Relaxed point defects in MoMg3N4 (Pmn21)

Each is one defect in a periodic cell, named by the atoms that it adds and removes. Nearby atoms may have rearranged, and its site needn't be the most stable one. Unless it was free, the lattice is the bulk crystal's, which may come from another functional.

Mo in place of one N atom (Mg24Mo9N31, charge +3), loosely relaxed in r2SCAN:
64
Lattice="6.727 5.8161 -5.2268 6.727 -5.8161 -5.2268 -6.727 5.8161 -5.2268" pbc="T T T"
Mg 8.545 3.673 -13.729
N 6.816 4.96 -13.697
Mg 5.011 3.949 -13.1
N 9.973 0.993 -11.26
N 3.384 6.823 -11.256
N 3.41 1.047 -11.143
N 8.333 4.023 -11.148
N 6.715 0.781 -11.015
N 1.547 3.98 -10.995
N 5.133 3.952 -11.004
N 1.558 9.751 -10.827
Mg 1.721 1.993 -10.562
Mg 1.616 7.629 -10.618
Mg 5.106 1.944 -10.478
Mg 8.34 1.947 -10.485
Mg 3.333 4.896 -10.469
Mo -0.016 10.675 -10.369
Mo 6.617 4.753 -10.318
N 6.726 -0.996 -8.619
Mg -0.213 1.243 -8.607
N -2.001 2.018 -8.551
N -0.039 4.758 -8.608
N 6.721 4.904 -8.498
N 1.767 7.531 -8.525
N 3.366 -0.777 -8.44
N 10.079 -0.736 -8.415
N 1.748 1.778 -8.355
N 8.453 1.929 -8.356
N 3.358 4.964 -8.362
N -1.842 7.722 -8.384
N 4.948 1.942 -8.349
Mg 5.047 -1.925 -7.909
Mg 6.714 0.921 -7.878
Mo 3.429 1.005 -7.933
Mo 10.034 1.035 -7.868
Mg 1.667 3.868 -7.852
Mg -0.04 6.712 -7.9
Mo 3.315 6.747 -7.859
Mg 8.426 -1.854 -7.846
Mg -1.728 3.917 -7.831
Mg 5.029 3.936 -7.782
Mg 8.4 3.921 -7.763
Mo -3.359 6.852 -7.756
Mo 1.319 -0.14 -6.842
N 3.183 0.916 -6.038
N 5.161 -1.857 -5.836
N 6.635 0.771 -5.784
N -1.534 3.89 -5.761
N 1.555 3.919 -5.764
N 5.184 3.956 -5.655
N 6.686 -4.963 -5.606
Mg 4.885 -3.818 -5.441
Mg -3.291 4.901 -5.354
Mg 4.997 1.903 -5.254
Mg 3.32 4.907 -5.259
Mo 6.701 -1.001 -5.222
Mg -1.733 1.921 -5.213
Mo 0.007 4.821 -5.221
Mg 3.473 -0.963 -5.117
Mg 1.718 2.019 -5.061
N 3.329 -0.756 -3.058
N -1.836 1.858 -3.125
N 1.796 1.925 -3.02
Mg -0.015 1.009 -2.54

Mo in place of one N atom (Mg24Mo9N31, charge +5), loosely relaxed in r2SCAN:
64
Lattice="6.727 5.8161 -5.2268 6.727 -5.8161 -5.2268 -6.727 5.8161 -5.2268" pbc="T T T"
N 6.673 4.74 -13.869
Mg 8.375 3.862 -13.176
Mg 5.056 3.89 -13.022
N 10.003 1.212 -11.309
N 3.341 6.701 -11.313
N 3.266 0.982 -11.231
N 6.673 0.715 -11.011
N 5.179 3.956 -10.971
N 8.217 4.012 -11.04
N 1.451 9.695 -11.025
N 1.531 3.812 -10.878
Mg 1.663 7.673 -10.571
Mg 4.986 1.893 -10.508
Mg 8.308 1.962 -10.511
Mg 1.568 1.805 -10.426
Mg 3.322 4.838 -10.434
Mo 6.708 4.821 -10.434
N 6.682 -1.083 -8.7
N 10.006 -0.947 -8.567
N -0.096 4.815 -8.595
N 6.705 4.811 -8.641
N -1.935 1.824 -8.47
N -1.931 7.699 -8.48
N 1.738 7.684 -8.485
N 3.332 -0.778 -8.414
N 8.5 1.819 -8.438
N 4.86 1.85 -8.382
N 3.321 5.027 -8.31
Mg -0.199 0.864 -8.125
N 1.615 1.773 -8.145
Mg 1.643 3.906 -8.102
Mg 6.72 0.872 -7.976
Mg 4.979 -1.966 -7.903
Mo 10.015 0.881 -7.923
Mg -1.758 3.827 -7.923
Mg 8.378 3.824 -7.871
Mg 4.981 3.883 -7.873
Mg -0.071 6.757 -7.92
Mo 3.297 6.863 -7.906
Mo 3.359 0.946 -7.843
Mg 8.304 -1.952 -7.735
N 6.81 0.657 -5.898
N 3.311 1.041 -5.872
Mo 1.547 1.85 -5.945
N 6.628 -5.111 -5.793
N 5.137 -1.869 -5.818
N 1.632 3.695 -5.811
N -1.581 3.898 -5.81
N 5.005 3.815 -5.735
Mg 3.398 5.143 -5.57
Mg 5.268 1.768 -5.401
Mg 5.007 -3.859 -5.332
Mg -1.813 1.91 -5.29
Mg -3.455 4.831 -5.328
Mo -0.064 4.765 -5.267
Mo 6.691 -1.054 -5.208
Mg 3.347 -1.004 -5.213
Mo 6.628 4.738 -5.245
Mg 3.338 3.003 -4.369
N 1.814 1.868 -3.385
N -1.847 1.868 -3.251
N 3.307 -0.843 -3.131
Mg -0.024 0.978 -2.7
Mo 3.29 0.914 -2.61

Mo in place of one N atom (Mg24Mo9N31, charge +7), loosely relaxed in r2SCAN:
64
Lattice="6.727 5.8161 -5.2268 6.727 -5.8161 -5.2268 -6.727 5.8161 -5.2268" pbc="T T T"
N 6.727 4.779 -13.812
Mg 5.019 3.841 -13.085
Mg 8.435 3.841 -13.085
Mo 3.422 6.836 -13.053
Mg 1.823 1.919 -11.333
N 3.426 6.858 -11.253
N 6.727 0.79 -11.037
N 5.187 3.913 -11
N 8.266 3.914 -11
N 1.522 9.856 -10.971
N 1.479 3.878 -10.896
Mg 1.688 7.808 -10.564
Mg 5.068 1.919 -10.469
Mg 8.385 1.919 -10.469
Mg 3.408 4.865 -10.528
Mo -0.001 10.681 -10.39
Mo 6.726 4.709 -10.327
Mo 0.001 2.333 -9.392
N 6.726 -0.885 -8.572
N 6.727 4.668 -8.504
N 3.326 4.999 -8.473
N -1.776 7.696 -8.511
N 1.777 7.695 -8.51
N -1.487 1.938 -8.388
N 1.487 1.938 -8.385
N 4.817 1.883 -8.359
N 8.637 1.883 -8.358
N 3.314 -0.719 -8.349
N 10.139 -0.72 -8.348
Mg 5.027 -1.832 -8.052
Mg 8.425 -1.833 -8.053
Mg 6.727 1.049 -7.913
Mo -3.251 6.759 -7.922
Mo 3.254 6.761 -7.921
Mo 3.306 1.02 -7.827
Mg 4.985 3.915 -7.84
Mg 8.469 3.915 -7.84
Mg 0 7.03 -7.826
Mg -1.791 3.984 -7.707
Mg 1.791 3.984 -7.704
Mg 0 0.589 -7.393
Mg 4.901 -3.897 -6.108
N -3.199 6.74 -6.1
N 3.198 6.739 -6.1
N 3.301 1.041 -6.027
N 6.727 0.839 -5.787
N 5.248 -1.938 -5.67
N -1.564 3.949 -5.681
N 1.564 3.948 -5.678
N 5.204 4.041 -5.745
N 6.726 -4.742 -5.599
Mo 6.728 -0.915 -5.366
N 0 0.772 -5.408
Mg 3.319 -0.952 -5.301
Mg 5.038 1.992 -5.337
Mg -3.365 4.911 -5.225
Mo -0.001 4.868 -5.19
Mg 3.365 4.912 -5.225
Mg -1.678 1.967 -5.137
Mg 1.679 1.967 -5.135
N 3.401 -0.819 -3.247
Mg 0 0.907 -3.054
N -1.841 1.911 -3.015
N 1.843 1.91 -3.013

Mo in place of one N atom (Mg24Mo9N31, charge -1), loosely relaxed in r2SCAN:
64
Lattice="6.727 5.8161 -5.2268 6.727 -5.8161 -5.2268 -6.727 5.8161 -5.2268" pbc="T T T"
N 6.66 4.943 -13.727
Mg 4.94 3.792 -13.253
Mg 8.406 3.941 -13.055
Mo 5.845 5.945 -11.761
N 3.405 0.985 -11.293
N 10.021 0.945 -11.192
N 3.607 6.746 -11.227
N 5.077 3.844 -11.147
N 1.55 4.002 -11.085
N 6.737 0.801 -11.025
N 8.433 3.799 -11.011
N 1.549 9.741 -10.895
Mg 1.772 2.01 -10.713
Mg 5.057 1.903 -10.506
Mo 0.005 4.84 -10.456
Mg 3.391 4.828 -10.455
Mg 1.757 7.699 -10.548
Mg 8.396 1.884 -10.401
Mo -0.008 10.651 -10.377
Mo 6.766 4.441 -10.311
N 6.695 -0.975 -8.604
Mg 0.155 1.239 -8.611
N 2.008 2.024 -8.63
N 0.004 4.776 -8.611
N 10.02 -0.829 -8.481
N -1.849 1.849 -8.518
N -1.815 7.621 -8.482
N 3.348 -0.74 -8.413
N 4.986 1.881 -8.37
N 6.738 4.818 -8.428
N 3.373 5.033 -8.359
N 1.813 7.689 -8.427
N 8.522 1.883 -8.262
Mg 8.377 -1.941 -7.959
Mo 10.093 0.92 -7.905
Mo 3.388 1.044 -7.877
Mg -1.7 3.831 -7.862
Mg 1.702 3.903 -7.865
Mg 0 6.749 -7.915
Mg 4.996 -1.834 -7.842
Mg 6.739 0.942 -7.845
Mg 5.054 3.905 -7.798
Mg 8.417 3.894 -7.796
Mo 3.326 6.813 -7.796
N 3.289 1.054 -6.033
N 5.167 -1.816 -5.783
N 6.746 0.807 -5.751
N 1.476 3.902 -5.787
N -1.617 4.045 -5.771
N 5.146 3.937 -5.697
N 6.747 -4.952 -5.633
Mg 4.971 -3.847 -5.4
Mg 1.426 1.791 -5.376
Mg 3.328 -0.92 -5.282
Mg 5.033 1.909 -5.319
Mg 3.305 4.807 -5.316
Mg -3.406 4.927 -5.254
Mo -0.032 4.854 -5.224
Mg -1.711 2.145 -5.054
N 3.362 -0.828 -3.171
N 1.778 1.852 -3.177
N -1.842 1.955 -2.998
Mo 3.356 0.956 -2.672
Mg -0.031 0.919 -2.639

Mo in place of one N atom (Mg24Mo9N31, charge -3), loosely relaxed in r2SCAN:
64
Lattice="6.727 5.8161 -5.2268 6.727 -5.8161 -5.2268 -6.727 5.8161 -5.2268" pbc="T T T"
N 6.795 4.975 -13.713
Mg 8.502 3.821 -13.192
Mg 5.052 3.939 -13.05
N 10.022 1 -11.273
N 3.472 0.948 -11.215
N 3.451 6.889 -11.244
N 8.411 3.816 -11.108
N 6.682 0.806 -11.025
N 4.967 3.75 -11.004
N 1.551 4.058 -11.038
N 1.545 9.756 -10.951
Mg 1.737 2 -10.776
Mg 8.351 1.917 -10.469
Mg 3.401 4.909 -10.499
Mg 1.697 7.75 -10.534
Mo -0.012 10.681 -10.367
Mo 6.644 4.34 -10.266
Mg 5.018 1.874 -10.223
N 1.861 1.995 -8.721
N 6.73 -0.953 -8.59
N 3.396 -0.877 -8.555
N -2.004 2.021 -8.634
N -0.01 4.794 -8.597
Mg -0.092 1.288 -8.541
N 1.797 7.644 -8.47
N -1.822 7.699 -8.486
N 10.104 -0.739 -8.403
N 6.664 4.772 -8.398
N 3.353 5.012 -8.389
N 8.462 1.86 -8.333
Mg 5.037 -1.91 -7.957
Mo 3.128 0.865 -7.959
N 4.881 1.848 -8.018
Mg 8.435 -1.8 -7.857
Mo 10.072 1.047 -7.865
Mg -1.705 3.902 -7.872
Mg 1.693 3.852 -7.864
Mg -0.027 6.775 -7.921
Mo 3.356 6.794 -7.881
Mg 6.675 0.96 -7.796
Mg 8.375 3.897 -7.81
Mo -3.306 6.826 -7.813
Mg 4.996 3.859 -7.748
Mo 0.862 0.097 -6.423
N 3.031 0.952 -5.969
N 5.161 -1.791 -5.851
N -1.491 3.913 -5.802
N 1.602 4.056 -5.764
N 6.69 -4.948 -5.678
N 6.717 0.825 -5.701
N 5.147 3.967 -5.633
Mg 4.951 -3.797 -5.484
Mg 4.896 1.879 -5.516
Mg -1.364 1.785 -5.42
Mg -3.333 4.801 -5.356
Mg 3.311 -0.952 -5.223
Mo 6.714 -0.956 -5.22
Mo 0.005 4.864 -5.22
Mg 3.383 4.942 -5.239
Mg 1.684 2.15 -5.025
N -1.797 1.87 -3.157
N 3.344 -0.789 -3.125
N 1.825 1.978 -2.941
Mg 0.012 0.897 -2.716

Mo in place of one N atom (Mg24Mo9N31, charge +2, atomic moments summing to 0.9 μB), loosely relaxed in r2SCAN:
64
Lattice="6.727 5.8161 -5.2268 6.727 -5.8161 -5.2268 -6.727 5.8161 -5.2268" pbc="T T T"
N 6.803 4.926 -13.719
Mg 8.489 3.642 -13.433
Mg 5.018 3.952 -13.084
N 9.987 0.981 -11.265
N 3.384 6.83 -11.257
N 8.309 3.961 -11.179
N 3.407 1.017 -11.138
N 6.712 0.773 -11.017
N 5.128 3.949 -11.005
N 1.542 3.987 -10.998
N 1.556 9.748 -10.882
Mg 1.716 1.991 -10.577
Mg 1.635 7.664 -10.586
Mg 5.1 1.95 -10.488
Mg 8.344 1.943 -10.503
Mg 3.351 4.891 -10.483
Mo 6.679 4.724 -10.356
Mo 0.001 10.648 -10.374
N 6.713 -0.99 -8.609
Mg -0.205 1.218 -8.639
N -1.993 2.014 -8.553
N -0.043 4.759 -8.608
N 6.74 4.906 -8.523
N 1.772 7.52 -8.513
N 3.309 -0.769 -8.391
N 10.08 -0.737 -8.417
N 1.751 1.833 -8.383
N 4.959 1.933 -8.366
N 8.459 1.92 -8.372
N 3.368 4.959 -8.37
N -1.835 7.719 -8.369
Mg 5.023 -1.916 -7.911
Mg 6.715 0.932 -7.87
Mo 3.414 1.032 -7.917
Mo 10.036 1.036 -7.871
Mg -0.041 6.704 -7.899
Mo 3.329 6.738 -7.866
Mg 8.422 -1.847 -7.847
Mg -1.739 3.92 -7.837
Mg 1.666 3.877 -7.848
Mg 5.058 3.931 -7.812
Mg 8.404 3.923 -7.793
Mo -3.354 6.84 -7.753
Mo 1.284 0.002 -6.858
N 3.231 0.967 -6.024
N 5.147 -1.842 -5.836
N 6.657 0.782 -5.774
N -1.55 3.892 -5.754
N 1.551 3.928 -5.751
N 5.186 3.943 -5.683
N 6.682 -4.969 -5.612
Mg 4.894 -3.813 -5.446
Mg -3.33 4.876 -5.292
Mg 3.341 4.893 -5.263
Mg 3.398 -0.965 -5.171
Mo 6.695 -0.994 -5.223
Mg -1.688 1.892 -5.238
Mg 5.004 1.906 -5.246
Mo -0.005 4.82 -5.215
Mg 1.72 2.017 -5.046
N 3.332 -0.75 -3.095
N -1.83 1.861 -3.136
N 1.804 1.933 -3.002
Mg -0.009 0.991 -2.548

Mo in place of one N atom (Mg24Mo9N31, charge +4, atomic moments summing to 0.9 μB), loosely relaxed in r2SCAN:
64
Lattice="6.727 5.8161 -5.2268 6.727 -5.8161 -5.2268 -6.727 5.8161 -5.2268" pbc="T T T"
N 6.667 4.744 -13.877
Mg 8.371 3.87 -13.175
Mg 5.045 3.896 -13.031
N 10.009 1.212 -11.312
N 3.338 6.697 -11.315
N 3.273 0.987 -11.229
N 6.687 0.71 -11.013
N 5.17 3.96 -10.974
N 8.226 4.014 -11.036
N 1.453 9.698 -11.026
N 1.528 3.823 -10.911
Mg 1.663 7.677 -10.573
Mg 4.996 1.882 -10.489
Mg 8.308 1.958 -10.517
Mg 1.582 1.827 -10.406
Mg 3.31 4.833 -10.429
Mo 6.71 4.802 -10.423
N 6.679 -1.084 -8.689
N 10.005 -0.941 -8.567
N -0.087 4.816 -8.608
N 6.705 4.808 -8.628
N -1.927 1.816 -8.473
N -1.932 7.706 -8.484
N 1.734 7.691 -8.486
N 3.314 -0.783 -8.408
N 8.499 1.819 -8.442
N 4.855 1.865 -8.37
N 3.314 5.04 -8.309
N 1.634 1.819 -8.208
Mg -0.168 0.874 -8.113
Mg 6.703 0.869 -7.985
Mg 1.632 3.902 -8.01
Mg 4.974 -1.95 -7.91
Mo 10.016 0.882 -7.927
Mg -1.742 3.821 -7.916
Mg 8.381 3.824 -7.87
Mg 4.976 3.885 -7.875
Mg -0.072 6.753 -7.915
Mo 3.299 6.874 -7.912
Mg 8.293 -1.946 -7.754
Mo 3.336 0.951 -7.836
N 6.809 0.668 -5.901
N 3.319 1.039 -5.855
Mo 1.501 1.733 -5.922
N 6.639 -5.102 -5.799
N 5.14 -1.872 -5.82
N 1.611 3.705 -5.807
N -1.563 3.879 -5.811
N 5.001 3.832 -5.738
Mg 3.351 5.132 -5.582
Mg 5.259 1.775 -5.415
Mg 5.014 -3.864 -5.334
Mg -1.795 1.89 -5.301
Mo -0.033 4.743 -5.268
Mo 6.628 4.747 -5.25
Mg -3.438 4.83 -5.318
Mg 3.357 -0.993 -5.21
Mo 6.697 -1.05 -5.22
Mg 3.298 2.995 -4.398
N 1.824 1.867 -3.364
N -1.843 1.873 -3.252
N 3.317 -0.851 -3.123
Mg -0.013 0.981 -2.708
Mo 3.3 0.912 -2.608

Mo in place of one N atom (Mg24Mo9N31, charge +6, atomic moments summing to 0.9 μB), loosely relaxed in r2SCAN:
64
Lattice="6.727 5.8161 -5.2268 6.727 -5.8161 -5.2268 -6.727 5.8161 -5.2268" pbc="T T T"
N 6.67 4.745 -13.863
Mg 8.36 3.849 -13.173
Mg 5.082 3.923 -12.95
N 3.261 0.977 -11.296
N 10.011 1.248 -11.317
N 3.329 6.69 -11.307
N 6.668 0.726 -11.022
N 8.198 4.005 -11.024
N 1.439 9.695 -11.018
N 1.534 3.819 -10.933
N 5.166 3.959 -10.912
Mg 1.65 7.667 -10.578
Mg 1.577 1.832 -10.477
Mg 4.983 1.887 -10.515
Mg 8.304 1.953 -10.505
Mg 3.301 4.843 -10.397
Mo 6.706 4.814 -10.39
N 6.667 -1.08 -8.716
N 10.029 -0.929 -8.563
N -0.072 4.8 -8.602
N 6.719 4.792 -8.602
N -1.925 7.698 -8.488
N 1.735 7.686 -8.497
N 3.319 -0.789 -8.408
N -1.892 1.826 -8.429
N 4.837 1.81 -8.387
N 8.52 1.82 -8.437
N 1.714 1.795 -8.254
N 3.311 5.028 -8.252
Mg -0.127 0.883 -8.158
Mg 6.726 0.873 -7.99
Mg 1.644 3.873 -8.041
Mg 4.984 -1.973 -7.907
Mo 3.316 0.934 -7.86
Mo 10.036 0.889 -7.914
Mg -1.738 3.832 -7.926
Mg 8.392 3.809 -7.854
Mg 4.973 3.855 -7.887
Mg -0.05 6.743 -7.93
Mo 3.294 6.882 -7.911
Mg 8.307 -1.873 -7.764
N 6.808 0.646 -5.915
N 3.25 1.017 -5.878
N 6.637 -5.109 -5.783
N 5.146 -1.882 -5.823
N 1.574 3.662 -5.791
N -1.624 3.934 -5.819
N 4.996 3.805 -5.745
Mg 3.365 5.144 -5.691
Mo 1.559 1.809 -5.556
Mg 5.268 1.75 -5.439
Mg 5.013 -3.865 -5.3
Mg -1.863 1.951 -5.314
Mg -3.478 4.829 -5.323
Mo -0.091 4.775 -5.282
Mg 3.35 -1.065 -5.238
Mo 6.7 -1.064 -5.218
Mo 6.621 4.734 -5.239
Mg 3.486 3.123 -4.339
N 1.785 1.868 -3.528
N -1.85 1.871 -3.281
N 3.323 -0.837 -3.158
Mo 3.302 0.905 -2.656
Mg -0.093 0.955 -2.669

Mo in place of one N atom (Mg24Mo9N31, charge -2, atomic moments summing to 0.8 μB), loosely relaxed in r2SCAN:
64
Lattice="6.727 5.8161 -5.2268 6.727 -5.8161 -5.2268 -6.727 5.8161 -5.2268" pbc="T T T"
N 6.782 4.961 -13.717
Mg 8.5 3.808 -13.222
Mg 5.039 3.945 -13.05
N 10.03 0.993 -11.283
N 3.435 0.948 -11.196
N 3.435 6.883 -11.249
N 8.393 3.827 -11.129
N 6.695 0.806 -11.026
N 4.981 3.776 -11.009
N 1.546 4.032 -11.019
N 1.554 9.759 -10.934
Mg 1.736 1.991 -10.682
Mg 8.37 1.915 -10.488
Mg 3.392 4.906 -10.502
Mg 1.685 7.742 -10.539
Mo -0.015 10.668 -10.37
Mg 5.035 1.88 -10.328
Mo 6.654 4.391 -10.288
N 6.738 -0.963 -8.594
Mg -0.137 1.265 -8.57
N 1.843 1.939 -8.6
N -2.018 2.028 -8.627
N -0.02 4.793 -8.601
N 3.407 -0.85 -8.506
N 1.798 7.634 -8.476
N -1.83 7.697 -8.453
N 10.095 -0.736 -8.408
N 8.456 1.875 -8.351
N 6.68 4.803 -8.41
N 3.352 5.004 -8.392
N 4.917 1.868 -8.176
Mg 5.048 -1.923 -7.955
Mo 3.253 0.913 -7.931
Mo 10.058 1.049 -7.868
Mg -1.717 3.908 -7.865
Mg 1.686 3.858 -7.861
Mg -0.023 6.768 -7.915
Mo 3.357 6.787 -7.89
Mg 8.439 -1.816 -7.846
Mg 6.689 0.952 -7.82
Mg 5.01 3.876 -7.775
Mg 8.377 3.906 -7.801
Mo -3.33 6.823 -7.798
Mo 0.846 0.105 -6.464
N 3.062 0.95 -5.988
N 5.161 -1.8 -5.85
N -1.495 3.915 -5.791
N 1.598 4.054 -5.766
N 6.697 0.822 -5.726
N 5.152 3.943 -5.652
N 6.69 -4.942 -5.645
Mg 4.942 -3.798 -5.478
Mg -1.401 1.79 -5.396
Mg 4.919 1.885 -5.394
Mg -3.331 4.807 -5.322
Mg 3.313 -0.967 -5.23
Mo 6.707 -0.961 -5.222
Mo 0.009 4.863 -5.218
Mg 3.385 4.935 -5.246
Mg 1.679 2.148 -5.044
N -1.795 1.865 -3.168
N 3.338 -0.779 -3.13
N 1.823 1.968 -2.974
Mg 0.011 0.913 -2.667

Mo in place of one Mg atom (Mg23Mo9N32, charge +4), loosely relaxed in r2SCAN:
64
Lattice="6.727 5.8161 -5.2268 6.727 -5.8161 -5.2268 -6.727 5.8161 -5.2268" pbc="T T T"
N 6.73 4.814 -13.825
Mg 8.406 3.857 -13.154
Mg 5.035 3.908 -13.132
N 3.335 1.038 -11.295
N 10.076 0.99 -11.238
N 3.376 6.811 -11.246
N 6.717 0.759 -11.02
N 1.542 3.924 -11.026
N 8.27 3.944 -11.016
N 5.22 3.97 -11.019
N 1.554 9.748 -10.993
Mg 1.63 1.935 -10.515
Mg 5.056 1.941 -10.537
Mg 8.408 1.903 -10.489
Mo 6.755 4.802 -10.465
Mg 3.353 4.888 -10.508
Mg 1.669 7.717 -10.511
Mo 0.01 10.631 -10.445
N 6.704 -1.012 -8.673
N 6.757 4.809 -8.66
N -0.003 4.793 -8.606
N 3.362 -0.751 -8.371
N 10.083 -0.806 -8.418
N -1.817 1.878 -8.407
N 1.834 1.859 -8.414
N 4.882 1.857 -8.403
N 8.536 1.874 -8.404
N 3.379 5.019 -8.409
N -1.813 7.669 -8.393
N 1.811 7.676 -8.409
Mg -0.027 0.953 -8.004
Mg 1.726 3.904 -8.01
Mg 5.028 -1.948 -7.875
Mg 8.415 -1.846 -7.859
Mg 6.744 0.938 -7.89
Mo 3.355 0.998 -7.876
Mo 10.089 0.985 -7.856
Mg -1.691 3.874 -7.913
Mg 5.031 3.905 -7.888
Mg 0.029 6.735 -7.918
Mo 3.356 6.799 -7.851
Mg 8.429 3.86 -7.846
N 3.242 1.081 -5.88
N 6.734 -5.038 -5.791
N 5.166 -1.877 -5.792
N 6.712 0.765 -5.796
N 0.145 0.958 -5.774
N 1.578 3.739 -5.805
N 5.198 3.918 -5.797
N -1.581 3.985 -5.79
Mg 5.045 -3.899 -5.286
Mg 3.385 -1.013 -5.251
Mo 1.673 1.941 -5.283
Mg 5.131 1.943 -5.259
Mg -1.741 1.971 -5.259
Mg -3.41 4.895 -5.293
Mg 3.448 4.898 -5.277
Mo 6.716 -1.004 -5.226
Mo -0.056 4.831 -5.248
N 1.748 1.912 -3.404
N 3.369 -0.771 -3.163
N -1.82 1.881 -3.19
Mo 3.397 0.977 -2.651
Mg -0.09 0.921 -2.629

Mo in place of one Mg atom (Mg23Mo9N32, charge +3, atomic moments summing to 0.9 μB), loosely relaxed in r2SCAN:
64
Lattice="6.727 5.8161 -5.2268 6.727 -5.8161 -5.2268 -6.727 5.8161 -5.2268" pbc="T T T"
N 6.729 4.811 -13.833
Mg 5.036 3.902 -13.125
Mg 8.408 3.863 -13.145
N 3.324 1.042 -11.289
N 10.082 0.994 -11.24
N 3.375 6.816 -11.24
N 6.718 0.764 -11.024
N 1.541 3.929 -11.032
N 8.278 3.931 -11.016
N 5.21 3.961 -11.017
N 1.556 9.75 -11
Mg 1.627 1.937 -10.504
Mg 5.048 1.936 -10.535
Mg 8.407 1.904 -10.492
Mo 6.755 4.791 -10.453
Mg 3.355 4.884 -10.513
Mg 1.669 7.724 -10.51
Mo 0.008 10.633 -10.451
N 6.706 -1.005 -8.665
N 0 4.797 -8.609
N 6.751 4.796 -8.641
N 3.358 -0.76 -8.387
N 10.088 -0.8 -8.403
N -1.818 1.882 -8.409
N 1.814 1.872 -8.395
N 4.887 1.861 -8.405
N 8.535 1.872 -8.402
N 3.376 5.022 -8.411
N -1.819 7.676 -8.4
N 1.808 7.679 -8.409
Mg -0.031 0.945 -7.971
Mg 1.722 3.912 -7.97
Mg 5.026 -1.942 -7.885
Mg 8.414 -1.874 -7.878
Mg 6.739 0.94 -7.89
Mo 3.353 0.995 -7.88
Mo 10.09 0.988 -7.85
Mg -1.695 3.884 -7.913
Mg 5.027 3.901 -7.885
Mg 8.433 3.866 -7.856
Mg 0.016 6.742 -7.92
Mo 3.358 6.803 -7.853
N 3.277 1.041 -5.918
N 6.728 -5.037 -5.796
N 5.169 -1.876 -5.796
N 6.715 0.771 -5.794
N 0.116 0.89 -5.777
N 1.615 3.811 -5.771
N 5.194 3.917 -5.794
N -1.566 3.975 -5.793
Mg 5.049 -3.896 -5.287
Mg 3.381 -0.996 -5.26
Mo 1.668 1.945 -5.32
Mg 5.106 1.93 -5.267
Mg -1.715 1.954 -5.269
Mg -3.4 4.896 -5.3
Mg 3.44 4.898 -5.267
Mo 6.719 -1.001 -5.229
Mo -0.039 4.832 -5.247
N 1.743 1.904 -3.372
N 3.365 -0.771 -3.169
N -1.819 1.88 -3.193
Mo 3.378 0.988 -2.656
Mg -0.063 0.931 -2.65
